Relaxed structures from a DFT study of these cases:
- tetrakis(dimethylamido)hafnium adsorbed on a full inhibitor layer of (dimethylamino)dimethyl(octyl)silane (bound by SiMe2(nOct)(NMe2) → SiC12H28N* + ½ H2; 1.3 per nm²) on bare Cu(111)
- the reaction Hf(NMe2)4 → Hf(NMe2)3* + NMe2* (Hf(NMe2)4 = tetrakis(dimethylamido)hafnium) at a full inhibitor layer of (dimethylamino)dimethyl(octyl)silane (bound by SiMe2(nOct)(NMe2) → SiC12H28N* + ½ H2; 1.3 per nm²) on bare Cu(111)
- the reaction Hf(NMe2)4 → C8H23HfN4* + H* (by C-H scission; Hf(NMe2)4 = tetrakis(dimethylamido)hafnium) at a full inhibitor layer of (dimethylamino)dimethyl(octyl)silane (bound by SiMe2(nOct)(NMe2) → SiC12H28N* + ½ H2; 1.3 per nm²) on bare Cu(111)
- the reaction [C12H28NSi]* + Hf(NMe2)4 → NMe2* + [C12H28NSi]Hf(NMe2)3* (Hf(NMe2)4 = tetrakis(dimethylamido)hafnium) at a full inhibitor layer of (dimethylamino)dimethyl(octyl)silane (bound by SiMe2(nOct)(NMe2) → SiC12H28N* + ½ H2; 1.3 per nm²) on bare Cu(111)
- tetrakis(dimethylamido)hafnium adsorbed on a full inhibitor layer of (dimethylamino)dimethyl(octyl)silane (bound by SiMe2(nOct)(NMe2) → SiC12H28N* + ½ H2; 1.3 per nm²), less one molecule per cell, on bare Cu(111)
- the reaction Hf(NMe2)4 → C8H23HfN4* + H* (by C-H scission; Hf(NMe2)4 = tetrakis(dimethylamido)hafnium) at a full inhibitor layer of (dimethylamino)dimethyl(octyl)silane (bound by SiMe2(nOct)(NMe2) → SiC12H28N* + ½ H2; 1.3 per nm²), less one molecule per cell, on bare Cu(111)

They can include metastable forms and reference structures, such as a clean host or a free molecule. Learned potentials proposed many of the starting structures, and made any amorphous part.

A slab (C32Cu108H80HfN6Si2), relaxed in r2SCAN+rVV10 with the first 54 atoms held:
229
Lattice="13.0813 0 0 -6.5407 11.3288 0 0 0 30" pbc="T T F"
Cu 2.907 0 6
Cu 7.267 0 6
Cu 11.628 0 6
Cu 0.727 1.259 6
Cu 5.087 1.259 6
Cu 9.448 1.259 6
Cu -1.454 2.518 6
Cu 2.907 2.518 6
Cu 7.267 2.518 6
Cu 0.727 3.776 6
Cu 5.087 3.776 6
Cu 9.448 3.776 6
Cu -1.454 5.035 6
Cu 2.907 5.035 6
Cu 7.267 5.035 6
Cu -3.634 6.294 6
Cu 0.727 6.294 6
Cu 5.087 6.294 6
Cu -1.454 7.553 6
Cu 2.907 7.553 6
Cu 7.267 7.553 6
Cu -3.634 8.811 6
Cu 0.727 8.811 6
Cu 5.087 8.811 6
Cu -5.814 10.07 6
Cu -1.453 10.07 6
Cu 2.907 10.07 6
Cu 1.454 0 8.056
Cu 5.814 0 8.056
Cu 10.174 0 8.056
Cu -0.727 1.259 8.056
Cu 3.634 1.259 8.056
Cu 7.994 1.259 8.056
Cu 1.454 2.518 8.056
Cu 5.814 2.518 8.056
Cu 10.174 2.518 8.056
Cu -0.727 3.776 8.056
Cu 3.634 3.776 8.056
Cu 7.994 3.776 8.056
Cu -2.907 5.035 8.056
Cu 1.454 5.035 8.056
Cu 5.814 5.035 8.056
Cu -0.727 6.294 8.056
Cu 3.634 6.294 8.056
Cu 7.994 6.294 8.056
Cu -2.907 7.553 8.056
Cu 1.454 7.553 8.056
Cu 5.814 7.553 8.056
Cu -5.087 8.811 8.056
Cu -0.727 8.811 8.056
Cu 3.634 8.811 8.056
Cu -2.907 10.07 8.056
Cu 1.454 10.07 8.056
Cu 5.814 10.07 8.056
Cu 2.171 1.244 10.078
Cu 6.542 1.211 10.115
Cu 10.893 1.24 10.088
Cu -0.009 2.491 10.082
Cu 4.36 2.518 10.101
Cu 8.713 2.503 10.077
Cu 2.178 3.781 10.132
Cu 6.523 3.768 10.085
Cu 10.889 3.756 10.088
Cu -0.021 5.011 10.076
Cu 4.326 5.022 10.141
Cu 8.694 5.018 10.108
Cu -2.194 6.274 10.08
Cu 2.174 6.255 10.112
Cu 6.522 6.276 10.097
Cu 4.374 7.511 10.106
Cu 8.717 7.531 10.083
Cu -0.003 7.552 10.093
Cu -2.181 8.816 10.132
Cu 2.173 8.799 10.07
Cu 6.538 8.796 10.08
Cu -4.372 10.054 10.088
Cu -0.035 10.057 10.131
Cu 4.332 10.055 10.1
Cu -2.184 11.292 10.127
Cu 2.161 11.312 10.092
Cu 6.532 11.308 10.088
Cu 0.702 1.241 12.125
Cu 5.077 1.25 12.104
Cu 9.459 1.268 12.102
Cu 2.891 2.475 12.099
Cu 7.275 2.476 12.076
Cu 11.608 2.498 12.133
Cu 0.667 3.737 12.1
Cu 5.084 3.75 12.148
Cu 9.436 3.763 12.125
Cu -1.482 5.006 12.126
Cu 7.274 5.024 12.147
Cu 0.672 6.266 12.085
Cu 9.437 6.278 12.129
Cu -1.479 7.512 12.098
Cu 2.92 7.513 12.053
Cu 7.269 7.56 12.106
Cu -3.677 8.785 12.115
Cu 0.726 8.759 12.111
Cu 5.089 8.797 12.087
Cu 2.916 10.065 12.14
Cu 7.251 10.059 12.134
Cu -3.683 11.316 12.115
Cu 5.081 11.315 12.119
Cu 5.1 6.25 12.223
Cu 0.738 11.271 12.211
Cu 2.823 5.015 12.333
Cu -1.519 10.063 12.345
C 1.374 10.008 13.828
C 5.579 5.236 13.959
H 1.268 8.909 13.996
H 5.571 4.139 14.132
H 2.382 10.217 14.228
H 6.558 5.553 14.349
H 3.525 8.074 14.372
H 8.694 1.423 14.492
H 6.171 1.654 14.518
H 1.812 3.122 14.571
N 2.736 5.022 14.579
H -0.854 7.978 14.62
H -2.599 8.243 14.629
H 6.002 8.195 14.565
N -1.451 10.02 14.614
H 3.577 3.074 14.673
H 7.729 3.643 14.651
H 0.635 5.182 14.706
H 1.497 6.726 14.76
H -5.903 10.27 14.789
H 4.702 10.319 14.764
H -3.51 10.422 14.83
H 4.064 0.526 14.885
H -0.453 1.162 14.895
H 10.191 3.483 14.916
C 2.687 3.613 15.011
H 9.21 5.749 14.962
C -1.647 8.615 15.023
C 1.527 5.687 15.093
Si 4.257 5.817 15.122
Si 0.17 10.628 15.098
C -2.553 10.811 15.193
C 6.71 1.149 15.334
C 4.028 7.67 15.263
C 8.141 1.692 15.407
C 5.367 8.389 15.445
C 8.166 3.202 15.558
C 5.251 9.898 15.622
H 1.092 1.117 15.715
C 6.62 10.561 15.692
C 0.058 0.753 15.779
C 9.556 3.779 15.763
C 9.57 5.299 15.9
H -2.475 5.643 16.016
H 2.617 3.534 16.103
H 3.367 7.882 16.115
H -1.664 8.519 16.116
H 8.686 1.222 16.236
H 1.486 5.66 16.193
H 6.18 1.389 16.266
H -0.764 3.338 16.345
H 5.911 7.971 16.302
H -2.552 10.755 16.293
H 7.505 3.483 16.387
H 8.479 7.824 16.351
H 4.658 10.122 16.517
H 7.181 10.153 16.545
H 10.002 3.327 16.657
H 0.725 8.786 16.706
C 0.664 9.876 16.745
H 4.964 4.168 16.867
C 4.625 5.206 16.862
H 7.684 5.537 16.919
H 11.419 1.114 17.039
C -0.583 1.313 17.044
H 1.662 10.246 17.001
C 8.734 5.812 17.068
C -0.353 2.81 17.213
H 0.724 3.005 17.203
H 2.782 1.311 17.316
H 5.421 5.811 17.305
C 8.816 7.319 17.266
H -3.218 7.605 17.402
H 3.755 5.281 17.522
H 4.334 2.099 17.649
H -0.006 10.156 17.565
H -0.18 0.788 17.921
H 9.052 5.306 17.991
C 3.381 1.805 18.098
H 8.47 2.041 18.24
H 6.943 7.535 18.347
H 2.842 2.727 18.377
C -0.951 3.365 18.499
C 7.999 7.799 18.457
H 11.057 3.164 18.558
H 6.656 3.673 18.623
H -0.813 4.446 18.577
H -1.079 8.301 18.582
H -5.027 8.883 18.579
H -2.528 9.268 18.912
H 8.428 0.488 19.089
H -4.787 11.237 19.076
N 3.593 0.939 19.232
C 8.218 1.555 19.193
H -0.486 2.904 19.374
H 8.355 7.341 19.384
C -1.627 8.85 19.364
N 6.833 1.772 19.544
C 6.505 3.184 19.596
C 2.337 0.496 19.801
H 1.071 8.974 19.764
H 5.45 3.337 19.865
N -0.826 9.903 19.939
H 8.902 1.965 19.953
H 1.706 1.342 20.117
H -1.934 8.108 20.118
Hf 5.346 0.55 20.198
H 7.115 3.726 20.335
C 0.406 9.414 20.523
H -4.037 11.194 20.68
H 0.959 10.231 21.006
H 0.222 8.649 21.292
N 5.076 0.782 22.211
H 5.868 2.725 22.338
H -2.272 10.189 22.469
C 5.42 1.96 22.977
C -2.052 11.088 23.05
H 3.549 0.099 23.515
H 4.537 2.405 23.462
H 6.144 1.731 23.773
H -1.376 10.796 23.868

A slab (C24Cu108H56N2Si2), relaxed in r2SCAN+rVV10 with the first 54 atoms held:
192
Lattice="13.0813 0 0 -6.5407 11.3288 0 0 0 27.5" pbc="T T F"
Cu 2.907 0 6
Cu 7.267 0 6
Cu 11.628 0 6
Cu 0.727 1.259 6
Cu 5.087 1.259 6
Cu 9.448 1.259 6
Cu -1.454 2.518 6
Cu 2.907 2.518 6
Cu 7.267 2.518 6
Cu 0.727 3.776 6
Cu 5.087 3.776 6
Cu 9.448 3.776 6
Cu -1.454 5.035 6
Cu 2.907 5.035 6
Cu 7.267 5.035 6
Cu -3.634 6.294 6
Cu 0.727 6.294 6
Cu 5.087 6.294 6
Cu -1.454 7.553 6
Cu 2.907 7.553 6
Cu 7.267 7.553 6
Cu -3.634 8.811 6
Cu 0.727 8.811 6
Cu 5.087 8.811 6
Cu -5.814 10.07 6
Cu -1.453 10.07 6
Cu 2.907 10.07 6
Cu 1.454 0 8.055
Cu 5.814 0 8.055
Cu 10.174 0 8.055
Cu -0.727 1.259 8.055
Cu 3.634 1.259 8.055
Cu 7.994 1.259 8.055
Cu 1.454 2.518 8.055
Cu 5.814 2.518 8.055
Cu 10.174 2.518 8.055
Cu -0.727 3.776 8.055
Cu 3.634 3.776 8.055
Cu 7.994 3.776 8.055
Cu -2.907 5.035 8.055
Cu 1.454 5.035 8.055
Cu 5.814 5.035 8.055
Cu -0.727 6.294 8.055
Cu 3.634 6.294 8.055
Cu 7.994 6.294 8.055
Cu -2.907 7.553 8.055
Cu 1.454 7.553 8.055
Cu 5.814 7.553 8.055
Cu -5.087 8.811 8.055
Cu -0.727 8.811 8.055
Cu 3.634 8.811 8.055
Cu -2.907 10.07 8.055
Cu 1.454 10.07 8.055
Cu 5.814 10.07 8.055
Cu 2.175 1.249 10.085
Cu 6.546 1.232 10.119
Cu 10.883 1.244 10.107
Cu -0.005 2.496 10.082
Cu 4.368 2.526 10.111
Cu 8.722 2.499 10.1
Cu 2.182 3.783 10.136
Cu 6.53 3.773 10.093
Cu 10.894 3.763 10.091
Cu -0.017 5.017 10.085
Cu 4.326 5.026 10.149
Cu 8.696 5.026 10.116
Cu -2.189 6.279 10.091
Cu 2.177 6.258 10.118
Cu 6.526 6.281 10.104
Cu -0.01 7.545 10.078
Cu 4.373 7.509 10.118
Cu 8.718 7.537 10.09
Cu -2.184 8.801 10.093
Cu 2.174 8.807 10.089
Cu 6.541 8.802 10.081
Cu -4.361 10.058 10.097
Cu 0.003 10.086 10.132
Cu 4.339 10.06 10.096
Cu -2.189 11.32 10.09
Cu 2.17 11.321 10.099
Cu 6.538 11.313 10.083
Cu 0.72 1.242 12.125
Cu 5.085 1.236 12.118
Cu 2.898 2.478 12.106
Cu 7.268 2.511 12.095
Cu 11.615 2.5 12.133
Cu 0.671 3.74 12.103
Cu 9.443 3.767 12.133
Cu -1.479 5.017 12.135
Cu 0.667 6.281 12.091
Cu 9.444 6.285 12.138
Cu -1.481 7.54 12.13
Cu 2.897 7.544 12.077
Cu 7.282 7.57 12.11
Cu -3.639 8.802 12.131
Cu 0.693 8.764 12.105
Cu 5.096 8.794 12.087
Cu 2.896 10.042 12.142
Cu -5.809 10.061 12.138
Cu -1.465 10.063 12.132
Cu -3.647 11.315 12.133
Cu 5.123 11.304 12.106
Cu 9.452 1.246 12.164
Cu 5.083 3.748 12.164
Cu 7.28 5.037 12.172
Cu 5.103 6.246 12.23
Cu 2.823 5.03 12.333
Cu 0.757 11.311 12.295
C 5.589 5.127 13.949
C 2.174 11.302 13.86
H 9.473 0.768 14.076
H 5.507 4.033 14.127
H 2.73 10.368 14.104
H 6.586 5.377 14.344
H 3.718 8.133 14.332
H -1.922 10.276 14.389
N 2.726 5.085 14.532
H 6.2 8.059 14.542
H 1.677 3.247 14.604
H 1.603 6.873 14.624
H -0.095 8.539 14.603
H 3.431 3.088 14.743
H 0.639 5.391 14.655
H 7.68 2.561 14.755
H 5.153 10.281 14.846
H 6.028 2.054 14.981
C 2.575 3.705 15.032
C 1.565 5.856 15.013
Si 4.284 5.802 15.088
H -5.468 10.156 15.123
C 4.182 7.665 15.214
Si 7.647 0.223 15.399
H 4.73 0.384 15.421
C 7.025 1.994 15.435
C 5.579 8.253 15.431
C -1.578 10.649 15.38
H 0.033 1.02 15.609
C 0.139 8.998 15.584
N -0.178 10.407 15.598
C 5.58 9.747 15.709
H 1.201 8.836 15.783
H 2.452 0.906 15.945
C 6.97 10.279 16.008
H 2.483 3.695 16.123
H 1.529 5.887 16.112
H 3.541 7.909 16.072
H -2.185 10.132 16.135
H 6.079 7.742 16.263
H -0.438 8.454 16.344
C 0.424 0.41 16.434
H 4.921 9.957 16.561
H 9.717 0.591 16.74
H 6.819 3.712 16.74
C 1.803 0.931 16.829
C 7.027 2.64 16.824
H 7.413 9.66 16.797
C 2.294 11.279 16.831
C 4.529 5.25 16.867
H 2.652 10.247 16.852
H 4.638 4.173 16.979
H 1.713 1.983 17.121
H -0.277 0.54 17.267
H 8.029 2.564 17.26
H 5.424 5.716 17.286
H 5.009 2.125 17.388
H 3.681 5.569 17.483
H -3.901 10.461 17.693
H 8.36 0.154 17.793
H 6.197 0.915 17.796
C 6.028 1.998 17.78
C 2.481 0.178 17.972
H 3.48 0.598 18.115
C 6.113 2.56 19.194
H 5.863 3.626 19.172
H -5.79 11.062 19.217
C 1.714 0.241 19.286
H -1.396 11.177 19.405
H 7.154 2.506 19.53
H 1.518 1.278 19.576
H 0.284 9.335 19.719
H 4.16 2.032 19.941
H 7.558 0.377 19.951
H -4.263 11.1 20.093
C 5.209 1.856 20.209
C 5.435 0.349 20.335
C 0.508 9.763 20.7
C 0.324 11.275 20.679
H 1.531 9.485 20.959
H -1.781 11.282 21.102
H 5.355 2.323 21.189
H -0.162 9.293 21.425
H 7.14 0.375 21.65

A slab (C32Cu108H80HfN6Si2), relaxed in r2SCAN+rVV10 with the first 54 atoms held:
229
Lattice="13.0813 0 0 -6.5407 11.3288 0 0 0 30" pbc="T T F"
Cu 2.907 0 6
Cu 7.267 0 6
Cu 11.628 0 6
Cu 0.727 1.259 6
Cu 5.087 1.259 6
Cu 9.448 1.259 6
Cu -1.454 2.518 6
Cu 2.907 2.518 6
Cu 7.267 2.518 6
Cu 0.727 3.776 6
Cu 5.087 3.776 6
Cu 9.448 3.776 6
Cu -1.454 5.035 6
Cu 2.907 5.035 6
Cu 7.267 5.035 6
Cu -3.634 6.294 6
Cu 0.727 6.294 6
Cu 5.087 6.294 6
Cu -1.454 7.553 6
Cu 2.907 7.553 6
Cu 7.267 7.553 6
Cu -3.634 8.811 6
Cu 0.727 8.811 6
Cu 5.087 8.811 6
Cu -5.814 10.07 6
Cu -1.453 10.07 6
Cu 2.907 10.07 6
Cu 1.454 0 8.056
Cu 5.814 0 8.056
Cu 10.174 0 8.056
Cu -0.727 1.259 8.056
Cu 3.634 1.259 8.056
Cu 7.994 1.259 8.056
Cu 1.454 2.518 8.056
Cu 5.814 2.518 8.056
Cu 10.174 2.518 8.056
Cu -0.727 3.776 8.056
Cu 3.634 3.776 8.056
Cu 7.994 3.776 8.056
Cu -2.907 5.035 8.056
Cu 1.454 5.035 8.056
Cu 5.814 5.035 8.056
Cu -0.727 6.294 8.056
Cu 3.634 6.294 8.056
Cu 7.994 6.294 8.056
Cu -2.907 7.553 8.056
Cu 1.454 7.553 8.056
Cu 5.814 7.553 8.056
Cu -5.087 8.811 8.056
Cu -0.727 8.811 8.056
Cu 3.634 8.811 8.056
Cu -2.907 10.07 8.056
Cu 1.454 10.07 8.056
Cu 5.814 10.07 8.056
Cu 6.555 1.232 10.113
Cu 10.883 1.242 10.104
Cu 2.186 1.267 10.113
Cu 0.005 2.525 10.13
Cu 4.358 2.513 10.087
Cu 8.721 2.496 10.1
Cu 2.158 3.767 10.139
Cu 6.519 3.765 10.105
Cu 10.892 3.775 10.098
Cu -0.011 5.007 10.134
Cu 4.352 5.022 10.101
Cu 8.725 5.031 10.101
Cu -2.189 6.283 10.06
Cu 2.197 6.251 10.111
Cu 6.538 6.282 10.086
Cu -0.017 7.537 10.084
Cu 4.361 7.543 10.085
Cu 8.722 7.531 10.102
Cu -2.185 8.794 10.095
Cu 2.176 8.803 10.094
Cu 6.535 8.808 10.089
Cu -4.372 10.064 10.081
Cu 0.007 10.079 10.123
Cu 4.34 10.06 10.11
Cu -2.192 11.317 10.08
Cu 2.172 11.316 10.109
Cu 6.535 11.323 10.079
Cu 0.719 1.233 12.115
Cu 5.108 1.199 12.078
Cu 2.913 2.475 12.148
Cu 7.249 2.531 12.112
Cu 11.589 2.502 12.116
Cu 9.421 3.748 12.138
Cu -1.516 5.04 12.141
Cu 7.268 5.038 12.125
Cu 0.752 6.291 12.081
Cu 5.106 6.31 12.113
Cu 2.917 7.523 12.107
Cu 7.257 7.551 12.124
Cu -3.663 8.828 12.101
Cu 0.701 8.763 12.102
Cu 5.085 8.802 12.133
Cu -1.467 10.049 12.111
Cu 7.257 10.056 12.142
Cu -3.648 11.307 12.126
Cu 5.107 11.315 12.11
Cu 9.431 1.242 12.176
Cu 5.103 3.771 12.161
Cu 2.941 4.98 12.228
Cu 9.429 6.286 12.188
Cu -1.472 7.533 12.151
Cu 2.895 10.031 12.161
Cu 0.671 3.793 12.3
Cu 0.747 11.3 12.295
H -2.221 6.338 13.137
C 3.575 3.651 13.891
C 2.01 11.288 13.942
H 9.253 0.802 14.149
H 3.423 2.556 14.061
H 2.62 10.387 14.169
H 4.604 3.823 14.257
H -4.2 7.458 14.409
H -1.979 9.852 14.395
H 2.243 6.792 14.53
H 0.092 8.434 14.452
N 0.729 4.011 14.606
H 0.023 6.004 14.629
H 0.963 1.913 14.738
H -0.708 2.467 14.66
H -1.229 4.771 14.744
H 4.691 6.276 14.683
H 7.165 2.424 14.8
H 7.324 5.98 14.755
H 3.885 8.596 14.848
H 5.601 1.706 14.953
H 6.34 8.186 15.037
H 5.595 10.485 15.016
C 0.279 2.694 15.081
Si 2.41 4.39 15.117
C -0.216 5.034 15.069
C -3.653 7.13 15.296
Si 7.423 0.104 15.438
C 2.644 6.226 15.382
C -1.697 10.261 15.386
H -2.037 11.296 15.413
C 6.568 1.779 15.464
H 7.948 4.491 15.484
H -2.707 7.609 15.529
C 0.194 8.799 15.495
C 4.117 6.601 15.566
H -5.079 10.238 15.614
N -0.283 10.155 15.646
C 7.724 5.544 15.676
C 4.308 8.1 15.734
H 1.248 8.719 15.766
C 5.754 8.539 15.898
C 5.881 10.055 15.987
N 8.951 6.224 16.095
H -0.372 8.099 16.13
H -2.272 9.699 16.137
H 0.213 2.654 16.179
H -0.206 5.133 16.167
H 2.07 6.536 16.265
H 0.73 0.312 16.364
H 4.545 6.071 16.43
C -5.812 10.546 16.373
H 6.966 5.608 16.459
H 3.722 8.446 16.597
H 5.943 3.443 16.696
H 5.157 10.434 16.722
H 9.444 0.618 16.824
H 2.606 2.512 16.776
C 6.399 2.452 16.829
C 2.644 3.603 16.814
H -1.951 4.071 16.792
H 6.18 8.064 16.792
H 10.29 2.533 16.911
C 2.045 11.278 16.919
H 2.449 10.264 16.968
H 3.62 3.886 17.217
H 7.389 2.636 17.271
H 4.541 1.547 17.428
C 10.775 3.317 17.506
H 1.884 3.943 17.526
H -5.064 9.025 17.723
H -3.373 10.933 17.685
C 5.554 1.666 17.826
C -5.371 10.078 17.759
H 8.09 0.154 17.872
H 5.958 0.654 17.927
H -1.419 2.883 17.988
H -1.104 8.798 18.003
Hf 9.653 5.871 18.142
H 0.397 6.782 18.088
C -4.252 10.931 18.336
H 1.962 0.64 18.439
H -2.816 8.58 18.369
H 6.846 10.112 18.435
N 9.869 3.911 18.473
N -1.68 6.8 18.464
H 7.105 4.958 18.633
H -0.289 5.242 18.639
C -1.806 8.241 18.637
C -0.345 6.326 18.758
H 8.879 2.125 19.012
H 5.074 3.361 19.048
H 6.18 6.428 18.986
C 5.49 2.355 19.184
C 7.014 5.8 19.333
H -3.935 10.583 19.322
N 8.259 6.549 19.419
C 9.407 2.971 19.469
H 6.512 2.497 19.557
H -1.629 8.54 19.68
H -1.316 10.943 19.72
H -0.052 6.571 19.788
H 3.641 1.512 19.907
H 10.25 2.559 20.04
C 4.676 1.624 20.249
H 8.731 3.464 20.17
H 7.41 8.337 20.152
H 6.735 5.369 20.304
C 8.193 7.609 20.401
H -3.938 8.141 20.459
C 5.238 0.252 20.609
H 6.294 0.359 20.893
H 4.639 2.25 21.146
H 7.968 7.208 21.398
H -3.104 10.755 21.455
C -2.051 10.871 21.737
H -1.65 9.857 21.843
C 4.578 0.252 23.083
H 4.084 1.224 23.061
H 5.621 0.416 23.368
H -2.434 10.992 23.872

A slab (C24Cu108H56N2Si2), relaxed in r2SCAN+rVV10 with the first 54 atoms held:
192
Lattice="13.0813 0 0 -6.5407 11.3288 0 0 0 27.5" pbc="T T F"
Cu 2.907 0 6
Cu 7.267 0 6
Cu 11.628 0 6
Cu 0.727 1.259 6
Cu 5.087 1.259 6
Cu 9.448 1.259 6
Cu -1.454 2.518 6
Cu 2.907 2.518 6
Cu 7.267 2.518 6
Cu 0.727 3.776 6
Cu 5.087 3.776 6
Cu 9.448 3.776 6
Cu -1.454 5.035 6
Cu 2.907 5.035 6
Cu 7.267 5.035 6
Cu -3.634 6.294 6
Cu 0.727 6.294 6
Cu 5.087 6.294 6
Cu -1.454 7.553 6
Cu 2.907 7.553 6
Cu 7.267 7.553 6
Cu -3.634 8.811 6
Cu 0.727 8.811 6
Cu 5.087 8.811 6
Cu -5.814 10.07 6
Cu -1.453 10.07 6
Cu 2.907 10.07 6
Cu 1.454 0 8.055
Cu 5.814 0 8.055
Cu 10.174 0 8.055
Cu -0.727 1.259 8.055
Cu 3.634 1.259 8.055
Cu 7.994 1.259 8.055
Cu 1.454 2.518 8.055
Cu 5.814 2.518 8.055
Cu 10.174 2.518 8.055
Cu -0.727 3.776 8.055
Cu 3.634 3.776 8.055
Cu 7.994 3.776 8.055
Cu -2.907 5.035 8.055
Cu 1.454 5.035 8.055
Cu 5.814 5.035 8.055
Cu -0.727 6.294 8.055
Cu 3.634 6.294 8.055
Cu 7.994 6.294 8.055
Cu -2.907 7.553 8.055
Cu 1.454 7.553 8.055
Cu 5.814 7.553 8.055
Cu -5.087 8.811 8.055
Cu -0.727 8.811 8.055
Cu 3.634 8.811 8.055
Cu -2.907 10.07 8.055
Cu 1.454 10.07 8.055
Cu 5.814 10.07 8.055
Cu 2.182 1.227 10.127
Cu 6.525 1.246 10.092
Cu 10.893 1.249 10.086
Cu -0.006 2.505 10.082
Cu 4.369 2.482 10.13
Cu 8.717 2.505 10.086
Cu 2.177 3.765 10.077
Cu 6.529 3.772 10.092
Cu 10.892 3.763 10.092
Cu -0.01 5.019 10.082
Cu 4.362 5.036 10.11
Cu 8.705 5.029 10.097
Cu -2.191 6.276 10.087
Cu 2.185 6.3 10.131
Cu 6.506 6.283 10.117
Cu -0.012 7.537 10.075
Cu 8.711 7.537 10.083
Cu -2.177 8.812 10.108
Cu 2.198 8.776 10.119
Cu 6.532 8.79 10.083
Cu -4.349 10.078 10.128
Cu -0.004 10.065 10.079
Cu 4.357 10.054 10.081
Cu -2.204 11.319 10.136
Cu 2.153 11.319 10.105
Cu 6.53 11.316 10.083
Cu 4.34 7.512 10.184
Cu 11.612 0.005 12.119
Cu 0.679 1.257 12.108
Cu 9.446 1.255 12.129
Cu 2.893 2.517 12.105
Cu 7.283 2.528 12.098
Cu 11.611 2.511 12.134
Cu 5.087 3.739 12.116
Cu 0.71 3.753 12.115
Cu 9.447 3.768 12.126
Cu -1.47 5.012 12.135
Cu 2.887 4.997 12.094
Cu 7.278 5.018 12.132
Cu 0.681 6.257 12.095
Cu 9.443 6.275 12.136
Cu -1.467 7.517 12.124
Cu 7.276 7.548 12.11
Cu -3.643 8.778 12.107
Cu 0.716 8.767 12.06
Cu 5.081 8.824 12.102
Cu -1.457 10.027 12.136
Cu 2.902 10.078 12.096
Cu 7.243 10.059 12.092
Cu 5.108 1.207 12.228
Cu 0.737 11.325 12.156
Cu 2.857 0.011 12.331
Cu 5.108 6.259 12.32
Cu 2.876 7.539 12.358
C -0.829 11.27 13.865
H -0.971 10.175 14.038
H 6.734 0.126 14.245
H 5.164 9.47 14.154
C 5.23 6.018 14.309
H 0.943 6.303 14.464
N 2.891 0.113 14.615
H 0.852 0.647 14.599
H 4.81 5.04 14.561
H 6.284 5.99 14.617
N 2.696 7.489 14.566
H 0.948 8.661 14.58
H -4.861 9.717 14.586
H 3.936 3.031 14.718
H 7.955 3.718 14.663
H 2.438 5.383 14.682
H -3.139 9.38 14.746
H 2.455 9.586 14.682
H 1.956 2.009 14.803
H 5.646 2.751 14.784
H 10.302 2.748 14.972
C 1.917 6.301 14.969
H 6.377 8.564 15.004
C 1.955 8.676 15.016
Si 4.537 0.65 15.122
C 1.786 0.967 15.077
H 8.967 1.625 15.056
C 5.356 8.96 15.116
C -3.935 10.063 15.056
H 4.069 11.311 15.067
H 9.855 5.22 15.185
Si 4.374 7.363 15.233
C 4.707 2.514 15.305
C 9.436 2.463 15.588
C 8.456 3.634 15.639
C 9.118 4.97 15.956
H 8.385 5.78 15.983
H 1.737 6.29 16.053
H 1.849 8.699 16.111
H -4.054 10.006 16.147
C 4.227 11.056 16.124
H 1.65 0.897 16.166
C 5.355 10.03 16.219
H 6.302 10.578 16.152
H 7.667 3.419 16.371
H 11.944 1.489 16.457
H 3.286 10.627 16.485
C 4.761 3.08 16.73
H 5.19 4.089 16.695
H -1.592 10.096 16.712
H 2.747 3.817 16.836
C -1.604 11.185 16.78
C 11.071 0.999 16.909
H 9.63 4.956 16.921
C 9.915 1.997 16.96
H 5.936 0.173 17.094
C 4.198 6.976 17.066
H 3.725 6.009 17.238
H 5.353 9.565 17.212
H 5.446 2.488 17.347
H 2.92 2.175 17.408
C 3.405 3.157 17.418
H 9.07 1.549 17.499
H 5.191 6.938 17.523
H 4.24 0.139 17.574
H 10.228 2.863 17.551
H 3.622 7.736 17.602
H 11.364 0.73 17.931
H 1.613 4.7 18.841
C 3.488 3.653 18.856
H 4.105 4.558 18.896
H 1.498 3.049 19.42
H 4.008 2.906 19.467
C 2.123 3.951 19.461
C 2.195 4.455 20.896
H 2.827 5.35 20.932
H 0.331 5.522 20.862
H 2.695 3.705 21.522
H 0.203 3.883 21.462
C 0.831 4.779 21.493
C 0.919 5.295 22.923
H 1.518 6.207 22.973
H -0.067 5.52 23.332
H 1.39 4.556 23.576
